Relaxed structures from a DFT study of these cases:
- MoO2Cl2 adsorbed on a full inhibitor layer of methanesulfonic acid (bound by MeSO3H → CH3SO3* + ½ H2; 5.9 per nm²) on bare Mo(110)
- the reaction MoO2Cl2 → MoO2Cl* + Cl* at a full inhibitor layer of methanesulfonic acid (bound by MeSO3H → CH3SO3* + ½ H2; 5.9 per nm²) on bare Mo(110)
- the reaction MoO2Cl2 → MoOCl2* + O* at a full inhibitor layer of methanesulfonic acid (bound by MeSO3H → CH3SO3* + ½ H2; 5.9 per nm²) on bare Mo(110)
- the reaction [CH3O3S]* + MoO2Cl2 → Cl* + [CH3O3S]MoO2Cl* at a full inhibitor layer of methanesulfonic acid (bound by MeSO3H → CH3SO3* + ½ H2; 5.9 per nm²) on bare Mo(110)
- MoO2Cl2 adsorbed on a full inhibitor layer of methanesulfonic acid (bound by MeSO3H → CH3SO3* + ½ H2; 5.9 per nm²), less one molecule per cell, on bare Mo(110)
- the reaction MoO2Cl2 → MoO2Cl* + Cl* at a full inhibitor layer of methanesulfonic acid (bound by MeSO3H → CH3SO3* + ½ H2; 5.9 per nm²), less one molecule per cell, on bare Mo(110)

They can include metastable forms and reference structures, such as a clean host or a free molecule. Learned potentials proposed many of the starting structures, and made any amorphous part.

A slab (C9Cl2H27Mo89O29S9), relaxed in r2SCAN+rVV10 with the first 44 atoms held:
165
Lattice="12.9631 0 0 -6.1003 11.8623 0 0 0 30" pbc="T T F"
Mo 6.482 0 6
Mo 9.15 0.539 6
Mo 11.819 1.078 6
Mo 1.525 1.618 6
Mo 4.194 2.157 6
Mo 6.863 2.696 6
Mo 9.532 3.235 6
Mo -0.762 3.774 6
Mo 1.906 4.314 6
Mo 4.575 4.853 6
Mo 7.244 5.392 6
Mo -3.05 5.931 6
Mo -0.381 6.47 6
Mo 2.288 7.01 6
Mo 4.957 7.549 6
Mo 7.625 8.088 6
Mo -2.669 8.627 6
Mo 0 9.166 6
Mo 2.669 9.706 6
Mo 5.338 10.245 6
Mo -4.957 10.784 6
Mo -2.288 11.323 6
Mo 0 0 8.223
Mo 2.669 0.539 8.223
Mo 5.338 1.078 8.223
Mo 8.007 1.618 8.223
Mo 10.676 2.157 8.223
Mo 0.381 2.696 8.223
Mo 3.05 3.235 8.223
Mo 5.719 3.774 8.223
Mo 8.388 4.314 8.223
Mo -1.906 4.853 8.223
Mo 0.763 5.392 8.223
Mo 3.431 5.931 8.223
Mo 6.1 6.47 8.223
Mo 8.769 7.01 8.223
Mo -1.525 7.549 8.223
Mo 1.144 8.088 8.223
Mo 3.813 8.627 8.223
Mo 6.482 9.166 8.223
Mo -3.813 9.706 8.223
Mo -1.144 10.245 8.223
Mo 1.525 10.784 8.223
Mo 4.194 11.323 8.223
Mo 6.471 0.022 10.429
Mo 1.531 1.61 10.424
Mo 4.192 2.172 10.421
Mo 6.869 2.71 10.442
Mo 1.885 4.299 10.445
Mo 4.569 4.855 10.443
Mo 7.262 5.393 10.432
Mo -3.016 5.936 10.449
Mo 4.97 7.54 10.438
Mo -2.663 8.614 10.416
Mo 2.669 9.721 10.446
Mo -4.964 10.789 10.449
Mo -2.286 11.324 10.428
Mo 9.152 0.544 10.465
Mo 11.798 1.072 10.481
Mo 9.543 3.23 10.464
Mo -0.766 3.775 10.485
Mo -0.365 6.475 10.484
Mo 2.288 7.01 10.471
Mo 7.628 8.08 10.467
Mo 0 9.167 10.451
Mo 5.333 10.246 10.502
Mo -1.199 10.194 12.541
Mo 2.731 0.584 12.584
Mo 5.331 1.081 12.568
Mo 7.994 1.69 12.59
Mo 0.432 2.643 12.571
Mo 3.052 3.206 12.641
Mo 5.726 3.762 12.584
Mo 8.395 4.379 12.579
Mo -1.858 4.817 12.605
Mo 3.338 5.892 12.586
Mo 8.818 7.013 12.565
Mo 6.636 9.14 12.63
Mo -3.821 9.73 12.588
Mo 1.472 10.889 12.63
Mo -6.029 11.854 12.612
Mo 10.642 2.15 12.716
Mo 0.787 5.381 12.724
Mo 6.052 6.433 12.688
Mo 1.114 8.137 12.693
Mo 3.771 8.657 12.655
Mo -1.515 7.565 12.761
Mo 4.133 11.374 12.78
O 4.402 7.074 13.736
O 10.86 3.497 14.541
O 2.273 5.639 14.482
Cl 4.773 9.782 14.603
O 10.552 0.797 14.653
O 5.937 3.583 14.696
O -0.338 5.054 14.671
O 8.801 7.056 14.688
O 1.266 8.213 14.678
O -3.84 9.996 14.669
O 1.017 11.108 14.719
O 2.631 0.519 14.781
O 5.319 0.854 14.784
O 7.744 1.908 14.771
O 0.179 2.646 14.756
O 3.108 3.387 14.772
O 8.281 4.262 14.783
O -1.516 7.533 14.78
O -1.243 10.307 14.789
O -5.752 11.571 14.775
O 6.516 6.308 14.87
Mo 2.423 9.599 14.882
O 7.005 8.675 14.984
S 7.295 3.251 15.2
S -0.749 3.716 15.172
S -4.356 11.281 15.2
S 7.485 7.33 15.293
S -0.391 11.391 15.253
S 2.69 4.601 15.529
H 4.856 5.472 15.664
S 10.1 0.614 16.088
O 3.001 11.405 16.155
S -1.783 7.366 16.272
C 4.055 5.271 16.361
O 1.659 4.402 16.494
O -2.419 6.093 16.532
H 0.408 6.52 16.557
O 9.683 1.839 16.71
H 5.7 10.948 16.683
H 3.693 6.193 16.818
O -2.451 8.532 16.805
H 12.287 0.791 16.932
C 7.098 3.288 16.933
C -0.884 3.661 16.919
H 0.314 8.252 16.892
C -4.341 11.106 16.922
C 11.484 0.064 17.028
C 7.668 7.204 17.026
C -0.19 7.302 17.017
C -0.254 11.395 16.984
H 11.111 3.218 17.134
H 4.308 4.508 17.102
Cl 2.964 8.605 17.056
H 6.73 0.125 17.223
H 6.243 2.653 17.184
H 6.839 4.317 17.179
H 8.097 6.226 17.235
H -5.093 10.356 17.162
H -3.355 10.745 17.204
H -0.036 3.079 17.281
H -0.844 4.681 17.278
H 8.385 7.966 17.331
H -0.131 10.363 17.309
H 1.563 0.215 17.387
H 8.024 2.974 17.402
H -1.157 11.836 17.431
H 6.683 7.342 17.471
O 4.196 2.614 17.903
H 11.126 0.015 18.056
H -0.363 7.101 18.074
O 1.853 1.969 18.257
S 3.238 1.86 18.719
O 3.67 0.476 18.928
H 2.944 3.666 20.209
C 3.261 2.63 20.323
H 4.273 2.58 20.718
H 2.573 2.093 20.972

A slab (C9H27Mo88O27S9), relaxed in r2SCAN+rVV10 with the first 44 atoms held:
160
Lattice="12.9631 0 0 -6.1003 11.8623 0 0 0 25" pbc="T T F"
Mo 6.482 0 6
Mo 9.15 0.539 6
Mo 11.819 1.078 6
Mo 1.525 1.618 6
Mo 4.194 2.157 6
Mo 6.863 2.696 6
Mo 9.532 3.235 6
Mo -0.762 3.774 6
Mo 1.906 4.314 6
Mo 4.575 4.853 6
Mo 7.244 5.392 6
Mo -3.05 5.931 6
Mo -0.381 6.47 6
Mo 2.288 7.01 6
Mo 4.957 7.549 6
Mo 7.625 8.088 6
Mo -2.669 8.627 6
Mo 0 9.166 6
Mo 2.669 9.706 6
Mo 5.338 10.245 6
Mo -4.957 10.784 6
Mo -2.288 11.323 6
Mo 0 0 8.223
Mo 2.669 0.539 8.223
Mo 5.338 1.078 8.223
Mo 8.007 1.618 8.223
Mo 10.676 2.157 8.223
Mo 0.381 2.696 8.223
Mo 3.05 3.235 8.223
Mo 5.719 3.774 8.223
Mo 8.388 4.314 8.223
Mo -1.906 4.853 8.223
Mo 0.763 5.392 8.223
Mo 3.431 5.931 8.223
Mo 6.1 6.47 8.223
Mo 8.769 7.01 8.223
Mo -1.525 7.549 8.223
Mo 1.144 8.088 8.223
Mo 3.813 8.627 8.223
Mo 6.482 9.166 8.223
Mo -3.813 9.706 8.223
Mo -1.144 10.245 8.223
Mo 1.525 10.784 8.223
Mo 4.194 11.323 8.223
Mo 9.146 0.533 10.446
Mo 1.524 1.615 10.438
Mo 4.194 2.168 10.424
Mo 4.568 4.853 10.438
Mo -3.024 5.945 10.435
Mo -0.388 6.454 10.446
Mo 4.96 7.552 10.448
Mo -2.667 8.615 10.434
Mo 2.692 9.721 10.443
Mo -2.286 11.316 10.441
Mo 6.484 0.003 10.461
Mo 11.803 1.062 10.452
Mo 6.862 2.701 10.463
Mo 9.534 3.236 10.453
Mo -0.764 3.766 10.469
Mo 1.899 4.312 10.466
Mo 7.245 5.394 10.45
Mo 2.296 7.024 10.462
Mo 7.628 8.089 10.463
Mo 0.002 9.15 10.465
Mo 5.328 10.243 10.467
Mo -4.968 10.781 10.466
Mo 1.131 8.115 12.517
Mo 2.696 0.599 12.578
Mo 5.33 1.086 12.603
Mo 7.998 1.657 12.629
Mo 10.619 2.096 12.615
Mo 0.377 2.674 12.594
Mo 3.042 3.242 12.643
Mo 5.718 3.743 12.632
Mo 8.446 4.369 12.585
Mo -1.815 4.84 12.628
Mo 0.805 5.394 12.602
Mo 3.419 5.987 12.587
Mo 6.041 6.401 12.612
Mo 8.799 7.038 12.585
Mo 6.502 9.113 12.618
Mo -3.833 9.747 12.619
Mo -1.207 10.195 12.59
Mo 1.488 10.842 12.619
Mo 6.844 11.82 12.64
Mo 3.805 8.632 12.68
Mo 4.173 11.31 12.705
Mo -1.526 7.536 12.768
O 2.231 5.815 14.428
O 2.598 0.576 14.744
O 0.148 2.698 14.741
O 8.602 7.19 14.705
O -3.938 10.052 14.749
O 1.144 11.094 14.716
O 5.398 0.866 14.754
O 7.872 1.941 14.807
O 10.727 2.234 14.794
O 2.926 3.505 14.792
O 6.028 3.602 14.785
O 8.364 4.317 14.779
O -1.481 4.548 14.766
O 6.289 6.426 14.825
O -1.595 7.483 14.789
O 6.724 8.797 14.813
O -1.149 10.341 14.762
O 3.887 11.123 14.842
O -5.814 11.66 14.82
O 3.925 8.699 14.858
S -1.172 3.172 15.22
S 7.407 3.283 15.224
S 7.249 7.477 15.211
S -4.408 11.377 15.22
S -0.221 11.399 15.2
S 2.474 4.728 15.5
S 3.734 9.916 15.707
H 4.662 5.474 15.799
O 1.314 4.623 16.325
S -1.737 7.514 16.311
H 0.459 8.384 16.309
H 5.993 10.17 16.322
C 3.815 5.293 16.456
H 0.411 6.607 16.531
O 2.554 9.844 16.52
O -2.329 6.291 16.8
C -0.043 7.555 16.807
O -2.373 8.729 16.761
H 3.483 6.21 16.945
C 7.459 7.449 16.949
C 5.06 10.059 16.859
C -0.151 11.429 16.937
C -1.141 3.174 16.977
C 7.369 3.295 16.969
C -4.337 11.374 16.956
H 6.814 0.173 17.2
H 4.032 4.494 17.176
H 8.002 6.531 17.172
H 8.107 8.289 17.204
H -3.371 10.963 17.244
H 5.032 -0.001 17.346
H 1.681 0.548 17.299
H 11.312 2.269 17.301
H 6.537 2.674 17.309
H 8.337 2.952 17.328
H -0.099 3.182 17.296
H -1.659 4.078 17.297
H 7.176 4.319 17.281
H -0.007 10.407 17.277
H -5.144 10.749 17.333
H 6.491 7.49 17.441
H 4.831 10.948 17.444
H 5.043 9.182 17.502
H -0.021 7.687 17.888
O 2.292 2.406 18.094
O 4.676 2.897 18.312
S 3.538 2.105 18.799
O 3.836 0.677 18.879
C 3.283 2.636 20.48
H 3.048 3.699 20.476
H 2.455 2.067 20.898
H 4.194 2.448 21.045

A slab (C9H27Mo88O27S9), relaxed in r2SCAN+rVV10 with the first 44 atoms held:
160
Lattice="12.9631 0 0 -6.1003 11.8623 0 0 0 25" pbc="T T F"
Mo 6.482 0 6
Mo 9.15 0.539 6
Mo 11.819 1.078 6
Mo 1.525 1.618 6
Mo 4.194 2.157 6
Mo 6.863 2.696 6
Mo 9.532 3.235 6
Mo -0.762 3.774 6
Mo 1.906 4.314 6
Mo 4.575 4.853 6
Mo 7.244 5.392 6
Mo -3.05 5.931 6
Mo -0.381 6.47 6
Mo 2.288 7.01 6
Mo 4.957 7.549 6
Mo 7.625 8.088 6
Mo -2.669 8.627 6
Mo 0 9.166 6
Mo 2.669 9.706 6
Mo 5.338 10.245 6
Mo -4.957 10.784 6
Mo -2.288 11.323 6
Mo 0 0 8.223
Mo 2.669 0.539 8.223
Mo 5.338 1.078 8.223
Mo 8.007 1.618 8.223
Mo 10.676 2.157 8.223
Mo 0.381 2.696 8.223
Mo 3.05 3.235 8.223
Mo 5.719 3.774 8.223
Mo 8.388 4.314 8.223
Mo -1.906 4.853 8.223
Mo 0.763 5.392 8.223
Mo 3.431 5.931 8.223
Mo 6.1 6.47 8.223
Mo 8.769 7.01 8.223
Mo -1.525 7.549 8.223
Mo 1.144 8.088 8.223
Mo 3.813 8.627 8.223
Mo 6.482 9.166 8.223
Mo -3.813 9.706 8.223
Mo -1.144 10.245 8.223
Mo 1.525 10.784 8.223
Mo 4.194 11.323 8.223
Mo 9.158 0.528 10.435
Mo 1.542 1.636 10.449
Mo 4.201 2.176 10.442
Mo 9.542 3.237 10.446
Mo 4.566 4.834 10.437
Mo 7.245 5.394 10.443
Mo -3.039 5.955 10.437
Mo 5.341 10.258 10.442
Mo -2.288 11.319 10.445
Mo 11.815 1.068 10.462
Mo 6.867 2.695 10.457
Mo -0.753 3.778 10.467
Mo 1.911 4.313 10.461
Mo -0.392 6.468 10.463
Mo 2.267 6.99 10.452
Mo 4.944 7.551 10.452
Mo 7.622 8.096 10.466
Mo -2.68 8.614 10.45
Mo -0.022 9.154 10.451
Mo 2.681 9.704 10.456
Mo -4.96 10.786 10.468
Mo 0.385 11.857 10.456
Mo 3.826 8.64 12.534
Mo 2.72 0.607 12.556
Mo 5.377 1.049 12.606
Mo 8.014 1.627 12.591
Mo 10.647 2.09 12.599
Mo 0.419 2.726 12.602
Mo 5.753 3.725 12.636
Mo 8.462 4.361 12.57
Mo -1.853 4.842 12.612
Mo 3.396 5.952 12.594
Mo 6.061 6.406 12.566
Mo 8.733 7.065 12.631
Mo 1.094 8.098 12.572
Mo 6.465 9.156 12.615
Mo -3.852 9.744 12.634
Mo -1.215 10.18 12.586
Mo 1.527 10.811 12.602
Mo 6.855 11.831 12.617
Mo 0.773 5.392 12.658
Mo 4.187 11.304 12.743
Mo 3.103 3.266 12.767
Mo -1.576 7.522 12.775
O 2.651 0.58 14.707
O 5.531 0.771 14.748
O 7.974 1.865 14.723
O -1.57 4.569 14.717
O 3.279 6.63 14.695
O 1.289 8.073 14.746
O 1.243 10.941 14.729
O 10.798 2.215 14.812
O 0.188 2.835 14.761
O 6.139 3.524 14.804
O 8.454 4.258 14.762
O 1.061 5.642 14.839
O 6.097 6.429 14.775
O 8.366 7.315 14.779
O 6.427 8.849 14.822
O -4.011 10.078 14.839
O -1.096 10.269 14.804
O 4.142 11.215 14.806
O -5.8 11.772 14.817
O 3.258 3.339 14.861
O -1.794 7.339 14.86
S -1.167 3.231 15.201
S 7.53 3.194 15.186
S 1.885 6.804 15.215
S 6.976 7.527 15.207
S -0.114 11.301 15.19
S -4.411 11.453 15.206
H 4.119 5.459 16.308
S -1.972 6.994 16.322
S 3.81 10.962 16.254
S 3.323 3.215 16.364
O 3.303 9.621 16.443
O -3.043 6.061 16.587
H -3.373 8.857 16.554
H 6.005 10.251 16.612
O 9.141 0.178 16.836
O 4.015 2.021 16.804
H 5.369 4.309 16.76
H 11.916 0.139 16.893
C 7.604 3.088 16.936
C -1.134 3.369 16.941
C 4.332 4.578 16.902
O -0.705 6.648 16.927
H -1.685 9.258 16.89
C -0.004 11.364 16.933
O 2.014 3.414 16.953
C 2.047 6.904 16.958
C 6.987 7.49 16.962
C -4.304 11.595 16.953
H 2.99 7.41 17.146
C -2.469 8.527 17.052
C 5.382 11.02 17.058
H 6.981 0.099 17.154
H 1.534 0.761 17.203
H 8.495 2.503 17.166
H 10.896 3.848 17.234
H -0.282 4.003 17.181
H -3.264 11.417 17.218
H 6.705 2.571 17.273
H 7.668 4.095 17.343
H 2.008 5.886 17.341
H 7.541 6.6 17.258
H 1.204 7.476 17.324
H 5.952 7.479 17.299
H 7.504 8.377 17.32
H 0.163 10.349 17.29
H -0.916 11.818 17.315
H -1.019 2.374 17.364
H -4.967 10.875 17.424
H 4.104 4.728 17.956
H -2.626 8.335 18.112
H 5.199 10.837 18.116

A slab (C9Cl2H27Mo89O29S9), relaxed in r2SCAN+rVV10 with the first 44 atoms held:
165
Lattice="12.9631 0 0 -6.1003 11.8623 0 0 0 30" pbc="T T F"
Mo 6.482 0 6
Mo 9.15 0.539 6
Mo 11.819 1.078 6
Mo 1.525 1.618 6
Mo 4.194 2.157 6
Mo 6.863 2.696 6
Mo 9.532 3.235 6
Mo -0.762 3.774 6
Mo 1.906 4.314 6
Mo 4.575 4.853 6
Mo 7.244 5.392 6
Mo -3.05 5.931 6
Mo -0.381 6.47 6
Mo 2.288 7.01 6
Mo 4.957 7.549 6
Mo 7.625 8.088 6
Mo -2.669 8.627 6
Mo 0 9.166 6
Mo 2.669 9.706 6
Mo 5.338 10.245 6
Mo -4.957 10.784 6
Mo -2.288 11.323 6
Mo 0 0 8.223
Mo 2.669 0.539 8.223
Mo 5.338 1.078 8.223
Mo 8.007 1.618 8.223
Mo 10.676 2.157 8.223
Mo 0.381 2.696 8.223
Mo 3.05 3.235 8.223
Mo 5.719 3.774 8.223
Mo 8.388 4.314 8.223
Mo -1.906 4.853 8.223
Mo 0.763 5.392 8.223
Mo 3.431 5.931 8.223
Mo 6.1 6.47 8.223
Mo 8.769 7.01 8.223
Mo -1.525 7.549 8.223
Mo 1.144 8.088 8.223
Mo 3.813 8.627 8.223
Mo 6.482 9.166 8.223
Mo -3.813 9.706 8.223
Mo -1.144 10.245 8.223
Mo 1.525 10.784 8.223
Mo 4.194 11.323 8.223
Mo 9.155 0.531 10.445
Mo 4.192 2.166 10.442
Mo 9.53 3.232 10.442
Mo 4.562 4.823 10.426
Mo -3.042 5.944 10.437
Mo 4.957 7.55 10.449
Mo 5.341 10.264 10.437
Mo -2.283 11.324 10.443
Mo 6.485 0.001 10.463
Mo 11.807 1.063 10.466
Mo 1.535 1.63 10.459
Mo 6.858 2.696 10.463
Mo -0.761 3.77 10.462
Mo 1.899 4.314 10.464
Mo 7.246 5.409 10.458
Mo -0.375 6.464 10.467
Mo 2.279 7.011 10.459
Mo 7.626 8.095 10.462
Mo -2.666 8.601 10.46
Mo 0.001 9.161 10.453
Mo 2.693 9.718 10.467
Mo -4.957 10.792 10.457
Mo 6.063 6.426 12.543
Mo 2.727 0.588 12.595
Mo 5.342 1.069 12.622
Mo 7.989 1.648 12.621
Mo 10.61 2.117 12.595
Mo 0.408 2.727 12.605
Mo 5.726 3.745 12.639
Mo 8.444 4.379 12.562
Mo -1.844 4.832 12.583
Mo 0.752 5.431 12.628
Mo 3.48 5.884 12.551
Mo -1.563 7.58 12.629
Mo 1.146 8.077 12.588
Mo 3.826 8.684 12.571
Mo 6.469 9.131 12.593
Mo -3.836 9.758 12.572
Mo -1.187 10.191 12.603
Mo 1.491 10.841 12.597
Mo 6.839 11.801 12.621
Mo 8.799 7.022 12.746
Mo 3.041 3.25 12.758
Mo 4.183 11.325 12.795
Cl 6.961 7.539 14.548
O 2.701 8.44 14.5
O 1.093 6.68 14.609
O -2.766 7.241 14.563
O 8.396 4.33 14.716
O -1.441 4.635 14.74
O -4.054 9.922 14.682
O 2.654 0.409 14.755
O 5.453 0.799 14.806
O 7.876 1.955 14.755
O 10.692 2.338 14.768
O 0.121 2.734 14.759
O 3.027 3.197 14.828
O 6.065 3.637 14.823
O 3.498 6.141 14.776
O -1.122 10.275 14.848
O 1.197 10.997 14.75
O -5.801 11.642 14.813
O 4.05 11.283 14.852
S 2.438 7.099 15.114
S -1.195 3.247 15.2
S 7.46 3.3 15.196
S -4.42 11.261 15.193
S -0.159 11.33 15.227
S -2.794 7.157 16.109
H -0.683 8.166 16.077
S 2.57 3.425 16.25
H -0.569 6.38 16.183
O 1.64 4.536 16.342
S 3.758 11.281 16.346
C -1.087 7.266 16.538
H 4.493 4.756 16.586
O 9.663 5.887 16.57
O -3.444 8.308 16.693
O 3.009 10.111 16.734
H 5.792 10.184 16.694
H 12.062 0.099 16.779
O 9.322 0.683 16.796
C 2.403 7.327 16.84
O 2.116 2.207 16.879
C -1.214 3.302 16.947
C 7.571 3.313 16.939
C -4.328 11.127 16.932
H 4.72 3.046 17.044
C -0.032 11.385 16.975
C 4.048 3.899 17.083
H 3.409 7.647 17.108
H 1.713 8.137 17.057
C 5.354 11.109 17.066
H 6.947 0.129 17.202
H 8.586 3.008 17.184
H 10.911 3.945 17.216
H -4.99 10.321 17.235
H -3.301 10.842 17.152
H 11.61 2.287 17.313
H 6.861 2.592 17.337
H -0.261 3.723 17.261
H 7.345 4.328 17.261
H 2.12 6.381 17.293
O 6.12 6.418 17.345
H 0.133 10.372 17.335
H 1.519 0.23 17.359
H -0.952 11.812 17.371
H -1.054 7.333 17.625
H 3.777 4.132 18.112
H 5.206 11.053 18.143
H 8.385 7.606 18.481
S 6.165 6.951 18.668
O 5.601 8.353 18.807
H 8.21 5.998 19.218
C 7.828 7.018 19.214
O 5.353 6.213 19.687
O 2.692 7.188 19.982
H 7.856 7.453 20.211
Mo 4.158 7.948 20.346
Cl 3.634 10.172 20.299
O 4.576 7.689 21.956

A slab (C9Cl2H27Mo89O29S9), relaxed in r2SCAN+rVV10 with the first 44 atoms held:
165
Lattice="12.9631 0 0 -6.1003 11.8623 0 0 0 30" pbc="T T F"
Mo 6.482 0 6
Mo 9.15 0.539 6
Mo 11.819 1.078 6
Mo 1.525 1.618 6
Mo 4.194 2.157 6
Mo 6.863 2.696 6
Mo 9.532 3.235 6
Mo -0.762 3.774 6
Mo 1.906 4.314 6
Mo 4.575 4.853 6
Mo 7.244 5.392 6
Mo -3.05 5.931 6
Mo -0.381 6.47 6
Mo 2.288 7.01 6
Mo 4.957 7.549 6
Mo 7.625 8.088 6
Mo -2.669 8.627 6
Mo 0 9.166 6
Mo 2.669 9.706 6
Mo 5.338 10.245 6
Mo -4.957 10.784 6
Mo -2.288 11.323 6
Mo 0 0 8.223
Mo 2.669 0.539 8.223
Mo 5.338 1.078 8.223
Mo 8.007 1.618 8.223
Mo 10.676 2.157 8.223
Mo 0.381 2.696 8.223
Mo 3.05 3.235 8.223
Mo 5.719 3.774 8.223
Mo 8.388 4.314 8.223
Mo -1.906 4.853 8.223
Mo 0.763 5.392 8.223
Mo 3.431 5.931 8.223
Mo 6.1 6.47 8.223
Mo 8.769 7.01 8.223
Mo -1.525 7.549 8.223
Mo 1.144 8.088 8.223
Mo 3.813 8.627 8.223
Mo 6.482 9.166 8.223
Mo -3.813 9.706 8.223
Mo -1.144 10.245 8.223
Mo 1.525 10.784 8.223
Mo 4.194 11.323 8.223
Mo 9.146 0.525 10.449
Mo 4.192 2.173 10.438
Mo 9.525 3.229 10.441
Mo -0.773 3.759 10.447
Mo 4.556 4.831 10.431
Mo -3.04 5.945 10.442
Mo 0.009 9.162 10.444
Mo 5.339 10.256 10.443
Mo -2.281 11.326 10.441
Mo 6.481 0.002 10.466
Mo 11.803 1.056 10.46
Mo 1.534 1.626 10.453
Mo 6.856 2.697 10.464
Mo 1.905 4.319 10.463
Mo 7.248 5.408 10.464
Mo -0.366 6.473 10.459
Mo 2.295 7.023 10.462
Mo 4.958 7.542 10.456
Mo 7.633 8.095 10.463
Mo -2.66 8.601 10.46
Mo 2.681 9.718 10.464
Mo -4.954 10.792 10.454
Mo 6.068 6.419 12.536
Mo 2.726 0.593 12.587
Mo 5.336 1.076 12.619
Mo 7.973 1.65 12.625
Mo 10.603 2.117 12.584
Mo 0.388 2.698 12.586
Mo 5.715 3.761 12.647
Mo 8.439 4.376 12.57
Mo -1.851 4.824 12.568
Mo 0.767 5.405 12.552
Mo 3.421 5.922 12.623
Mo -1.525 7.581 12.639
Mo 3.867 8.689 12.585
Mo 6.521 9.139 12.585
Mo -3.833 9.755 12.578
Mo -1.187 10.187 12.6
Mo 1.493 10.822 12.617
Mo 6.833 11.798 12.625
Mo 3.033 3.271 12.746
Mo 8.809 7.024 12.75
Mo 1.15 8.047 12.66
Mo 4.172 11.335 12.802
O -2.692 7.283 14.504
Cl 6.983 7.5 14.566
O 2.639 0.431 14.749
O 10.679 2.348 14.737
O 0.108 2.726 14.727
O 8.387 4.325 14.736
O -1.445 4.633 14.712
O 3.405 6.197 14.75
O -4.066 9.937 14.691
O 1.159 11.009 14.74
O 5.422 0.808 14.793
O 7.857 1.95 14.781
O 2.98 3.246 14.793
O 6.052 3.644 14.827
O 1.557 7.844 14.834
O 3.885 8.562 14.777
O -1.156 10.282 14.823
O -5.813 11.655 14.821
O 4.019 11.385 14.857
S -1.203 3.245 15.177
S 7.443 3.301 15.215
S 2.946 7.524 15.24
S -4.429 11.28 15.199
S -0.198 11.336 15.215
H -0.409 6.347 15.886
H -0.478 8.132 15.982
S -2.617 7.201 16.054
S 2.464 3.57 16.181
O 1.555 4.704 16.162
C -0.884 7.199 16.363
S 3.769 11.374 16.357
H 4.434 4.836 16.511
O 9.769 5.963 16.524
H 5.589 9.892 16.54
O -3.151 8.388 16.673
O 2.776 10.394 16.735
O 9.634 0.843 16.868
O 1.966 2.392 16.851
C -1.215 3.294 16.92
C -4.312 11.171 16.936
H 6.036 11.593 16.867
C 7.523 3.325 16.962
C 3.931 4.032 17.041
C 2.99 7.426 16.979
C 5.296 10.818 17.033
C -0.106 11.382 16.963
H 4.561 3.148 17.079
H -3.29 10.859 17.138
H 6.849 0.145 17.221
H 8.505 2.942 17.233
H -0.288 3.775 17.228
H 10.873 3.881 17.196
H 1.573 0.294 17.344
H 11.673 2.27 17.277
H 7.369 4.354 17.283
H 2.346 6.595 17.26
H 4.023 7.226 17.264
H -4.988 10.392 17.282
H 0.073 10.369 17.317
H -1.045 11.787 17.336
H 6.744 2.676 17.357
H -0.774 7.144 17.446
H 2.661 8.386 17.368
H 3.629 4.332 18.041
H 5.134 10.652 18.096
H 8.943 6.866 18.357
O 6.096 6.625 18.57
O 6.998 8.904 18.964
C 8.582 6.868 19.385
S 6.966 7.539 19.374
O 3.553 6.016 19.688
H 8.531 5.856 19.783
O 5.666 4.21 19.912
H -3.765 7.508 20.014
Mo 5.081 5.734 20.361
O 6.411 7.311 20.774
Cl 4.678 5.539 22.589
